Relaxed surfaces of TaVO5 (Pnma)

Miller indices refer to the conventional cell with roughly a = 11.9 Å, b = 5.5 Å, c = 6.9 Å. A slab's termination, or an adsorbate's site, needn't be the most stable one. Unless it was free, the lattice is the bulk crystal's, which may come from another functional.

A (100) slab with H2O added as an adsorbate (2 H, 41 O, 8 Ta and 8 V atoms), relaxed in r2SCAN with the first 16 atoms held:
59
Lattice="5.55 6.9745 0 -5.55 6.9745 0 0 0 27.8747" pbc="T T F"
O 1.389 3.429 6.352
O 1.389 10.404 6.35
V 1.365 3.85 7.865
V 1.365 10.818 7.865
O -0.093 4.784 8.2
O 2.803 4.791 8.245
O -0.093 11.748 8.207
O -2.747 4.783 8.25
O 1.362 2.401 8.894
O 1.364 9.366 8.89
Ta -1.398 5.665 9.302
Ta 4.152 5.665 9.302
O -0.04 0.05 9.601
O -0.041 7.023 9.609
O -2.718 7.059 9.596
O 2.833 7.058 9.605
Ta -4.168 8.064 10.275
Ta 1.383 8.063 10.265
O -1.396 4.691 10.871
O -1.377 11.665 10.872
O -0.028 2.27 11.296
O -0.018 9.227 11.31
O -2.782 9.274 11.301
O 2.751 9.252 11.306
V -1.409 3.11 11.727
V -1.388 10.087 11.734
O 1.398 6.941 11.983
O -4.152 7.034 12.036
O -1.422 3.452 13.377
O -1.373 10.43 13.392
V 1.385 6.583 13.63
V -4.159 6.644 13.692
O -0.006 5.744 14.037
O 2.763 5.731 14.064
O -2.785 5.759 14.084
O -0.002 12.754 14.075
O 1.387 8.156 14.512
O -4.151 8.133 14.665
Ta -1.389 4.56 15.086
Ta -1.371 11.545 15.085
O 0.038 3.489 15.686
O -2.816 3.543 15.79
O 2.772 3.516 15.777
O 0.069 10.535 15.772
Ta 1.391 9.149 16.069
Ta 1.396 2.216 16.227
O -1.308 5.832 16.496
O 4.131 5.859 16.498
O -2.8 8.168 17.192
O 0.069 8.277 17.162
O 2.713 8.255 17.158
O 0.046 1.256 17.25
V -1.337 7.276 17.525
V 4.138 7.297 17.531
O 1.408 3.458 18.155
H 2.173 4.034 18.279
H 1.283 2.946 18.963
O 4.076 6.834 19.042
O -1.313 6.856 19.047

A (100) slab with H2O added as an adsorbate (2 H, 41 O, 8 Ta and 8 V atoms), relaxed in r2SCAN with the first 16 atoms held:
59
Lattice="5.55 6.9745 0 -5.55 6.9745 0 0 0 27.8747" pbc="T T F"
O 1.389 3.429 6.352
O 1.389 10.404 6.35
V 1.365 3.85 7.865
V 1.365 10.818 7.865
O -0.093 4.784 8.2
O 2.803 4.791 8.245
O -0.093 11.748 8.207
O -2.747 4.783 8.25
O 1.362 2.401 8.894
O 1.364 9.366 8.89
Ta -1.398 5.665 9.302
Ta 4.152 5.665 9.302
O -0.04 0.05 9.601
O -0.041 7.023 9.609
O -2.718 7.059 9.596
O 2.833 7.058 9.605
Ta -4.17 8.063 10.277
Ta 1.384 8.062 10.264
O -1.396 4.688 10.866
O -1.354 11.686 10.888
O -2.77 9.319 11.235
O -0.028 2.264 11.304
O -0.023 9.235 11.31
O 2.745 9.249 11.303
V -1.414 3.108 11.727
V -1.391 10.097 11.722
O 1.382 6.939 11.97
O -4.046 7.111 12.066
O -1.455 3.467 13.367
O -1.438 10.382 13.408
V 1.409 6.563 13.614
V -4.053 6.76 13.741
O 0.038 5.707 14.04
O 2.801 5.714 14.001
O 0.026 12.847 14.074
O -2.729 5.806 14.156
O 1.431 8.129 14.505
O -4.05 8.175 14.686
Ta -1.204 11.626 14.934
Ta -1.346 4.539 15.112
O 0.056 3.4 15.629
O 0.161 10.564 15.641
O -2.766 3.531 15.841
O -2.695 10.546 15.899
Ta 1.423 9.137 16.054
Ta 1.316 2.196 16.474
O -1.153 5.77 16.537
O 4.071 5.756 16.485
H 2.823 4.05 16.746
O -2.795 8.012 17.119
O 0.041 8.37 17.12
O 0.01 1.036 17.185
O 2.686 8.186 17.157
V 4.059 7.164 17.538
V -1.285 7.255 17.509
O 1.417 3.293 18.042
H 1.624 3.055 18.947
O 4.017 6.719 19.048
O -1.262 6.9 19.043

A (100) slab with H2O added as an adsorbate (2 H, 41 O, 8 Ta and 8 V atoms), relaxed in r2SCAN with the first 16 atoms held:
59
Lattice="5.55 6.9745 0 -5.55 6.9745 0 0 0 27.8747" pbc="T T F"
O 1.389 3.429 6.352
O 1.389 10.404 6.35
V 1.365 3.85 7.865
V 1.365 10.818 7.865
O -0.093 4.784 8.2
O 2.803 4.791 8.245
O -0.093 11.748 8.207
O -2.747 4.783 8.25
O 1.362 2.401 8.894
O 1.364 9.366 8.89
Ta -1.398 5.665 9.302
Ta 4.152 5.665 9.302
O -0.04 0.05 9.601
O -0.041 7.023 9.609
O -2.718 7.059 9.596
O 2.833 7.058 9.605
Ta -4.168 8.064 10.274
Ta 1.383 8.063 10.266
O -1.396 4.686 10.868
O -1.375 11.664 10.87
O -0.022 2.268 11.308
O -0.011 9.226 11.312
O 2.757 9.247 11.311
O -2.779 9.271 11.296
V -1.406 3.11 11.734
V -1.386 10.086 11.729
O 1.395 6.931 11.979
O -4.142 7.024 12.032
O -1.43 3.467 13.382
O -1.381 10.434 13.383
V 1.435 6.583 13.628
V -4.108 6.649 13.689
O 2.867 5.808 14.037
O 0.098 5.678 14.077
O -2.684 5.839 14.074
O 0.099 12.693 14.097
O 1.383 8.164 14.491
O -4.159 8.152 14.637
Ta -1.373 4.57 15.096
Ta -1.345 11.549 15.076
O -0.031 3.408 15.722
O 2.711 3.612 15.731
O -2.876 3.644 15.777
O 0.01 10.44 15.771
Ta 1.437 9.152 16.052
Ta 1.433 2.232 16.202
O -1.216 5.832 16.51
O 4.232 5.843 16.504
O -2.64 8.23 17.039
O 2.884 8.293 17.006
O 0.237 8.243 17.243
O 0.204 1.202 17.313
V -1.243 7.302 17.503
V 4.24 7.303 17.507
O 1.472 3.442 18.14
H 2.236 4.007 18.3
H 1.303 2.933 18.94
O -1.356 6.919 19.03
O 4.058 6.879 19.019

A (100) slab (40 O, 8 Ta and 8 V atoms), relaxed in r2SCAN with the first 16 atoms held:
56
Lattice="5.55 6.9745 0 -5.55 6.9745 0 0 0 27.8747" pbc="T T F"
O 1.389 3.429 6.352
O 1.389 10.404 6.35
V 1.365 3.85 7.865
V 1.365 10.818 7.865
O -0.093 4.784 8.2
O 2.803 4.791 8.245
O -0.093 11.748 8.207
O -2.747 4.783 8.25
O 1.362 2.401 8.894
O 1.364 9.366 8.89
Ta -1.398 5.665 9.302
Ta 4.152 5.665 9.302
O -0.04 0.05 9.601
O -0.041 7.023 9.609
O -2.718 7.059 9.596
O 2.833 7.058 9.605
Ta -4.167 8.065 10.267
Ta 1.383 8.064 10.27
O -1.387 4.68 10.866
O -1.389 11.655 10.867
O -0.019 2.253 11.316
O -2.786 9.25 11.317
O -0.016 9.231 11.319
O 2.761 9.251 11.321
V -1.396 3.107 11.743
V -1.396 10.083 11.743
O -4.155 6.945 11.981
O 1.393 6.945 11.984
O -1.393 3.46 13.394
O -1.397 10.434 13.395
V -4.126 6.594 13.633
V 1.424 6.596 13.636
O -2.708 5.798 14.041
O 2.842 5.799 14.044
O 0.074 5.707 14.077
O 0.074 12.68 14.072
O -4.164 8.166 14.512
O 1.387 8.171 14.509
Ta -1.371 4.578 15.108
Ta -1.373 11.553 15.108
O 0.013 3.492 15.781
O -2.859 3.62 15.765
O 2.691 3.617 15.769
O 0.012 10.471 15.78
Ta 1.418 2.18 16.074
Ta 1.418 9.158 16.072
O -1.316 5.886 16.483
O 4.233 5.888 16.48
O -2.722 8.3 17.074
O 2.828 8.306 17.07
O 0.172 1.273 17.221
O 0.172 8.249 17.216
V -1.315 7.339 17.505
V 4.232 7.341 17.504
O -1.397 6.926 19.018
O 4.145 6.925 19.016

A (100) slab with NH3 added as an adsorbate (3 H, 1 N, 40 O, 8 Ta and 8 V atoms), relaxed in r2SCAN with the first 16 atoms held:
60
Lattice="5.55 6.9745 0 -5.55 6.9745 0 0 0 27.8747" pbc="T T F"
O 1.389 3.429 6.352
O 1.389 10.404 6.35
V 1.365 3.85 7.865
V 1.365 10.818 7.865
O -0.093 4.784 8.2
O 2.803 4.791 8.245
O -0.093 11.748 8.207
O -2.747 4.783 8.25
O 1.362 2.401 8.894
O 1.364 9.366 8.89
Ta -1.398 5.665 9.302
Ta 4.152 5.665 9.302
O -0.04 0.05 9.601
O -0.041 7.023 9.609
O -2.718 7.059 9.596
O 2.833 7.058 9.605
Ta -4.167 8.064 10.276
Ta 1.383 8.063 10.264
O -1.397 4.691 10.871
O -1.378 11.665 10.871
O -0.029 2.271 11.298
O -0.017 9.227 11.302
O -2.784 9.272 11.303
O 2.753 9.252 11.307
V -1.408 3.111 11.729
V -1.387 10.086 11.73
O 1.394 6.942 11.982
O -4.158 7.033 12.038
O -1.424 3.452 13.383
O -1.359 10.429 13.383
V 1.381 6.586 13.628
V -4.168 6.655 13.698
O -0.012 5.749 14.039
O 2.757 5.731 14.057
O -2.79 5.766 14.096
O -0.014 12.762 14.085
O 1.385 8.162 14.509
O -4.16 8.134 14.656
Ta -1.405 4.57 15.078
Ta -1.373 11.546 15.079
O 0.028 3.51 15.71
O 2.772 3.487 15.729
O -2.819 3.544 15.795
O 0.068 10.544 15.78
Ta 1.384 9.153 16.067
Ta 1.385 2.234 16.24
O -1.307 5.831 16.508
O 4.072 5.829 16.512
O 0.011 1.22 17.193
O -2.82 8.175 17.216
O 0.05 8.277 17.151
O 2.688 8.254 17.168
V -1.353 7.283 17.525
V 4.111 7.282 17.526
N 1.38 3.462 18.209
H 0.563 4.062 18.285
H 2.2 4.056 18.293
H 1.373 2.835 19.007
O -1.299 6.848 19.045
O 4.085 6.851 19.047

A (100) slab with CO added as an adsorbate (1 C, 41 O, 8 Ta and 8 V atoms), relaxed in r2SCAN with the first 28 atoms held:
58
Lattice="5.55 6.9745 0 -5.55 6.9745 0 0 0 27.8747" pbc="T T F"
O 1.387 3.417 6.347
O 1.387 10.392 6.347
V 1.387 3.842 7.859
V 1.387 10.816 7.859
O -2.717 4.783 8.216
O -0.058 4.783 8.216
O 2.833 4.783 8.216
O -0.058 11.757 8.216
O 1.387 2.395 8.893
O 1.387 9.37 8.893
Ta -1.387 5.663 9.293
Ta 4.162 5.663 9.293
O -0.046 0.061 9.599
O -2.729 7.036 9.599
O -0.046 7.036 9.599
O 2.821 7.036 9.599
Ta -4.162 8.062 10.268
Ta 1.387 8.062 10.268
O -1.387 4.676 10.856
O -1.387 11.65 10.856
O -0.004 2.262 11.316
O -2.771 9.236 11.316
O -0.004 9.236 11.316
O 2.779 9.236 11.316
V -1.387 3.107 11.74
V -1.387 10.081 11.74
O -4.162 6.946 11.984
O 1.387 6.946 11.984
O -1.405 3.47 13.388
O -1.369 10.444 13.385
V 1.431 6.597 13.634
V -4.12 6.634 13.652
O 2.862 5.82 14.033
O 0.096 5.691 14.09
O -2.694 5.833 14.056
O 0.089 12.702 14.112
O 1.381 8.174 14.503
O -4.158 8.17 14.553
Ta -1.386 4.584 15.094
Ta -1.358 11.558 15.088
O 2.693 3.59 15.681
O -0.034 3.444 15.762
O -2.879 3.638 15.76
O 0 10.46 15.793
Ta 1.415 2.209 16.141
Ta 1.419 9.161 16.065
O 4.157 5.828 16.522
O -1.268 5.851 16.507
O 2.846 8.317 17.049
O -2.684 8.27 17.062
O 0.168 1.163 17.202
O 0.195 8.237 17.225
V -1.287 7.318 17.509
V 4.205 7.302 17.509
C 1.429 3.523 18.24
O -1.374 6.92 19.03
O 4.1 6.925 19.035
O 1.436 4.125 19.185

A (100) slab (40 O, 8 Ta and 8 V atoms), relaxed in HSE06+D4 with the first 28 atoms held:
56
Lattice="5.55 6.9745 0 -5.55 6.9745 0 0 0 27.8747" pbc="T T F"
O 1.387 3.417 6.347
O 1.387 10.392 6.347
V 1.387 3.842 7.859
V 1.387 10.816 7.859
O -2.717 4.783 8.216
O -0.058 4.783 8.216
O 2.833 4.783 8.216
O -0.058 11.757 8.216
O 1.387 2.395 8.893
O 1.387 9.37 8.893
Ta -1.387 5.663 9.293
Ta 4.162 5.663 9.293
O -0.046 0.061 9.599
O -2.729 7.036 9.599
O -0.046 7.036 9.599
O 2.821 7.036 9.599
Ta -4.162 8.062 10.268
Ta 1.387 8.062 10.268
O -1.387 4.676 10.856
O -1.387 11.65 10.856
O -0.004 2.262 11.316
O -2.771 9.236 11.316
O -0.004 9.236 11.316
O 2.779 9.236 11.316
V -1.387 3.107 11.74
V -1.387 10.081 11.74
O -4.162 6.946 11.984
O 1.387 6.946 11.984
O -1.387 3.467 13.368
O -1.387 10.441 13.368
V -4.162 6.589 13.616
V 1.387 6.589 13.616
O -2.788 5.755 14.035
O 0.013 5.755 14.035
O 2.762 5.755 14.035
O 0.013 12.73 14.035
O -4.162 8.157 14.49
O 1.387 8.157 14.49
Ta -1.387 4.585 15.083
Ta -1.387 11.56 15.083
O -2.82 3.556 15.734
O 0.045 3.556 15.734
O 2.73 3.556 15.734
O 0.045 10.53 15.734
Ta 1.387 2.185 16.033
Ta 1.387 9.16 16.033
O -1.387 5.896 16.442
O 4.162 5.896 16.442
O 0.054 1.302 17.098
O -2.829 8.277 17.098
O 0.054 8.277 17.098
O 2.721 8.277 17.098
V -1.387 7.348 17.456
V 4.162 7.348 17.456
O -1.387 6.938 18.954
O 4.162 6.938 18.954
